Relaxed surfaces of Ti2OsO6 (P-421m)

Miller indices refer to the conventional cell with roughly a = 4.7 Å, c = 8.8 Å. A slab's termination, or an adsorbate's site, needn't be the most stable one. Unless it was free, the lattice is the bulk crystal's, which may come from another functional.

A (110) slab with O added as an adsorbate (37 O, 6 Os and 12 Ti atoms, net moment 3 μB), relaxed in RPBE with the first 35 atoms held:
55
Lattice="6.7458 0 0 0 8.745 0 0 0 24.3174" pbc="T T F"
O 5.059 8.103 6.21
O 5.059 2.228 6.26
O 5.059 5.108 6.28
O 0.395 6.63 7.256
O 2.978 6.63 7.256
Ti 5.059 6.72 7.307
O 0.435 0.747 7.409
O 2.938 0.747 7.409
Ti 5.059 0.793 7.428
O 0.321 3.608 7.431
O 3.052 3.608 7.431
Os 5.059 3.685 7.5
Os 1.686 5.129 7.578
Ti 1.686 2.217 7.731
Ti 1.686 8.014 7.737
O 5.059 7.948 8.827
O 5.059 2.157 8.888
O 5.059 4.973 8.978
O 1.686 5.089 9.444
O 1.686 2.179 9.585
O 1.686 7.983 9.6
Ti 1.686 0.663 10.909
O 3.718 0.662 10.909
O 6.4 0.662 10.909
Ti 5.059 2.24 10.909
O 3.641 3.575 10.909
O 6.478 3.575 10.909
Os 1.686 3.721 10.909
Os 5.059 5.008 10.909
Ti 1.686 6.4 10.909
O 3.678 6.494 10.909
O 6.441 6.494 10.909
Ti 5.059 7.994 10.909
O 1.686 2.179 12.233
O 1.686 7.983 12.218
O 1.687 5.092 12.409
O 5.06 4.986 12.832
O 5.058 2.14 12.92
O 5.059 7.947 12.943
Ti 1.688 2.207 14.077
Ti 1.682 8.036 14.055
O 0.319 3.564 14.311
O 3.056 3.565 14.31
Os 5.06 3.652 14.279
O 0.433 0.723 14.398
O 2.941 0.723 14.398
Ti 5.054 0.763 14.407
O 0.404 6.604 14.408
O 2.97 6.603 14.408
Ti 5.056 6.677 14.422
Os 1.688 5.07 14.511
O 5.06 2.198 15.543
O 5.06 5.094 15.477
O 5.06 8.047 15.559
O 1.687 4.961 16.222

A (110) slab (36 O, 6 Os and 12 Ti atoms, net moment 3 μB), relaxed in RPBE with the first 35 atoms held:
54
Lattice="6.7458 0 0 0 8.745 0 0 0 24.3174" pbc="T T F"
O 5.059 8.103 6.21
O 5.059 2.228 6.26
O 5.059 5.108 6.28
O 0.395 6.63 7.256
O 2.978 6.63 7.256
Ti 5.059 6.72 7.307
O 0.435 0.747 7.409
O 2.938 0.747 7.409
Ti 5.059 0.793 7.428
O 0.321 3.608 7.431
O 3.052 3.608 7.431
Os 5.059 3.685 7.5
Os 1.686 5.129 7.578
Ti 1.686 2.217 7.731
Ti 1.686 8.014 7.737
O 5.059 7.948 8.827
O 5.059 2.157 8.888
O 5.059 4.973 8.978
O 1.686 5.089 9.444
O 1.686 2.179 9.585
O 1.686 7.983 9.6
Ti 1.686 0.663 10.909
O 3.718 0.662 10.909
O 6.4 0.662 10.909
Ti 5.059 2.24 10.909
O 3.641 3.575 10.909
O 6.478 3.575 10.909
Os 1.686 3.721 10.909
Os 5.059 5.008 10.909
Ti 1.686 6.4 10.909
O 3.678 6.494 10.909
O 6.441 6.494 10.909
Ti 5.059 7.994 10.909
O 1.686 2.179 12.233
O 1.686 7.983 12.218
O 1.689 5.088 12.374
O 5.064 4.976 12.841
O 5.066 2.158 12.93
O 5.061 7.947 12.989
Ti 1.678 2.215 14.087
Ti 1.68 8.008 14.08
Os 1.701 5.127 14.24
Os 5.067 3.683 14.318
O 0.464 0.745 14.415
O 2.96 0.745 14.405
Ti 4.997 0.788 14.389
O 0.329 3.608 14.388
O 3.06 3.604 14.387
Ti 5.069 6.716 14.506
O 0.402 6.626 14.558
O 2.986 6.63 14.563
O 5.067 5.107 15.539
O 5.073 2.224 15.556
O 5.069 8.1 15.604

A (110) slab with Cl added as an adsorbate (1 Cl, 36 O, 6 Os and 12 Ti atoms, net moment 2.3 μB), relaxed in RPBE with the first 35 atoms held:
55
Lattice="6.7458 0 0 0 8.745 0 0 0 24.3174" pbc="T T F"
O 5.059 8.103 6.21
O 5.059 2.228 6.26
O 5.059 5.108 6.28
O 0.395 6.63 7.256
O 2.978 6.63 7.256
Ti 5.059 6.72 7.307
O 0.435 0.747 7.409
O 2.938 0.747 7.409
Ti 5.059 0.793 7.428
O 0.321 3.608 7.431
O 3.052 3.608 7.431
Os 5.059 3.685 7.5
Os 1.686 5.129 7.578
Ti 1.686 2.217 7.731
Ti 1.686 8.014 7.737
O 5.059 7.948 8.827
O 5.059 2.157 8.888
O 5.059 4.973 8.978
O 1.686 5.089 9.444
O 1.686 2.179 9.585
O 1.686 7.983 9.6
Ti 1.686 0.663 10.909
O 3.718 0.662 10.909
O 6.4 0.662 10.909
Ti 5.059 2.24 10.909
O 3.641 3.575 10.909
O 6.478 3.575 10.909
Os 1.686 3.721 10.909
Os 5.059 5.008 10.909
Ti 1.686 6.4 10.909
O 3.678 6.494 10.909
O 6.441 6.494 10.909
Ti 5.059 7.994 10.909
O 1.686 2.179 12.233
O 1.686 7.983 12.218
O 1.691 5.096 12.384
O 5.059 4.976 12.835
O 5.06 2.143 12.907
O 5.054 7.957 12.947
Ti 1.677 2.213 14.09
Ti 1.649 8.002 14.072
O 0.3 3.561 14.312
O 3.078 3.557 14.317
Os 5.062 3.641 14.286
O 0.457 0.716 14.405
O 2.957 0.716 14.397
Ti 4.97 0.735 14.382
Os 1.696 5.038 14.4
O 0.389 6.585 14.402
O 2.985 6.592 14.411
Ti 5.042 6.663 14.44
O 5.069 2.191 15.525
O 5.062 5.077 15.486
O 5.061 8.046 15.558
Cl 1.688 4.961 16.681
